Relaxed structures: In0.3125Ga0.6875As0.75Sb0.25/In0.125Al0.875As0.625Sb0.375 on InP(001)

Each layer is strained to the substrate's lattice, and an alloy is one quasirandom cell.

A superlattice of the two layers (Al22As35Ga15In11Sb13), relaxed in r2SCAN:
96
Lattice="8.3226 0 0 0 8.3226 0 0 0 35.489" pbc="T T T"
Ga 4.165 0.08 0.595
Ga 4.085 4.059 0.602
Ga 0.065 4.163 0.57
In 8.296 8.305 0.62
As 2.193 0.035 2.016
As 2.077 4.111 2.018
Sb 6.23 4.21 2.121
As 6.104 8.275 2.104
In 2.205 6.255 3.542
Ga 6.088 6.361 3.634
In 2.107 2.046 3.674
In 6.215 1.967 3.764
Sb 8.245 6.391 5.109
As 4.217 6.295 5.243
As 0.023 1.9 5.259
As 4.14 2.053 5.349
In 8.309 4.093 6.619
Ga 4.178 4.194 6.585
Ga 0.004 0.036 6.845
Ga 4.16 8.321 6.774
As 2.096 0.004 8.211
As 6.23 0.014 8.226
Sb 2.185 4.176 8.254
Sb 6.138 4.162 8.275
Ga 2.127 1.977 9.708
Ga 6.201 1.987 9.722
Ga 6.213 6.348 9.713
Ga 2.112 6.362 9.7
As 0.002 2.106 11.04
As 0.012 6.225 11.025
As 4.165 2.004 11.143
As 4.151 6.319 11.13
Ga 0.062 4.176 12.412
Ga 4.101 4.159 12.411
Ga 4.171 0 12.608
In 8.292 8.313 12.624
As 2.093 4.145 13.826
As 2.184 0.02 14.018
Sb 6.227 4.233 13.951
As 6.118 8.255 14.124
In 2.117 2.132 15.545
In 2.184 6.192 15.472
Ga 6.123 6.29 15.585
In 6.209 2.045 15.663
As 4.214 6.22 17.148
Sb 8.262 6.232 17.091
As 0.036 2.093 17.158
As 4.125 2.108 17.241
Al 4.148 8.312 18.518
Al 0.022 0.098 18.563
Al 8.322 4.062 18.606
Al 4.167 4.176 18.587
As 2.088 0.008 19.932
As 6.241 0.029 19.874
As 2.079 4.147 19.994
As 6.246 4.128 19.967
Al 6.323 6.272 21.234
Al 6.229 2.042 21.327
Al 1.989 6.268 21.316
Al 2.097 2.044 21.376
As 4.196 1.979 22.735
As 8.294 1.985 22.694
As 8.28 6.344 22.711
Sb 4.193 6.319 22.779
Al 8.226 0.013 24.188
In 8.253 4.159 24.196
Al 4.278 0.12 24.333
In 4.259 4.04 24.346
Sb 2.044 0.048 25.762
As 6.299 0.043 25.77
Sb 2.043 4.124 25.967
As 6.307 4.129 25.955
Al 6.262 6.281 27.188
Al 6.357 2.048 27.301
Al 2.083 6.306 27.384
Al 1.942 2.021 27.506
Sb 4.202 2.041 28.872
As 8.255 2.046 28.904
Sb 4.224 6.274 28.889
Sb 8.276 6.265 28.9
Al 8.285 0.106 30.42
Al 8.297 4.043 30.361
Al 4.18 4.145 30.445
Al 4.193 0.007 30.533
As 2.038 0.037 31.808
As 2.054 4.112 31.759
As 6.263 4.117 31.8
As 6.283 0.029 31.893
Al 1.97 6.223 33.092
Al 2.075 2.087 33.233
Al 6.351 6.199 33.154
Al 6.244 2.109 33.267
As 4.155 2.078 34.625
As 0.003 2.163 34.61
As 0.023 6.146 34.579
Sb 4.139 6.225 34.599
